Relaxed structures from a DFT study of a 4-layer stack of MoSe2 in AbA BcB CbC AcA stacking; sites lettered from the bottom, anions in capitals

They can include metastable forms, forms that only their symmetry keeps from distorting, and reference structures, such as a clean host or a free molecule. Many lattices were held, and may come from another functional.

A free-standing sheet (4 Mo and 8 Se atoms), relaxed in r2SCAN+rVV10:
12
Lattice="2.8598 -1.6511 0 2.8598 1.6511 0 0 0 37" pbc="T T F"
Se 0 0 6.98
Mo 1.907 0 8.641
Se 0 0 10.302
Se 1.907 0 13.554
Mo 3.813 0 15.214
Se 1.907 0 16.876
Se 3.813 0 20.124
Mo 1.907 0 21.786
Se 3.813 0 23.446
Se 0 0 26.698
Mo 3.813 0 28.359
Se 0 0 30.02

A free-standing sheet (4 Mo and 8 Se atoms), relaxed in rev-vdW-DF2:
12
Lattice="2.8525 -1.6469 0 2.8525 1.6469 0 0 0 38" pbc="T T F"
Se 0 0 7.546
Mo 1.902 0 9.223
Se 0 0 10.904
Se 1.902 0 14.058
Mo 3.803 0 15.737
Se 1.902 0 17.418
Se 3.803 0 20.582
Mo 1.902 0 22.263
Se 3.803 0 23.942
Se 0 0 27.096
Mo 3.803 0 28.777
Se 0 0 30.454

A free-standing sheet (4 Mo and 8 Se atoms), relaxed in optB86b-vdW:
12
Lattice="2.8502 -1.6456 0 2.8502 1.6456 0 0 0 38" pbc="T T F"
Se 0 0 7.525
Mo 1.9 0 9.204
Se 0 0 10.885
Se 1.9 0 14.052
Mo 3.8 0 15.731
Se 1.9 0 17.413
Se 3.8 0 20.587
Mo 1.9 0 22.269
Se 3.8 0 23.948
Se 0 0 27.115
Mo 3.8 0 28.796
Se 0 0 30.475

A free-standing sheet (4 Mo and 8 Se atoms), relaxed in LDA:
12
Lattice="2.8095 -1.6221 0 2.8095 1.6221 0 0 0 37" pbc="T T F"
Se 0 0 7.279
Mo 1.873 0 8.939
Se 0 0 10.605
Se 1.873 0 13.646
Mo 3.746 0 15.309
Se 1.873 0 16.975
Se 3.746 0 20.025
Mo 1.873 0 21.691
Se 3.746 0 23.354
Se 0 0 26.395
Mo 3.746 0 28.061
Se 0 0 29.721
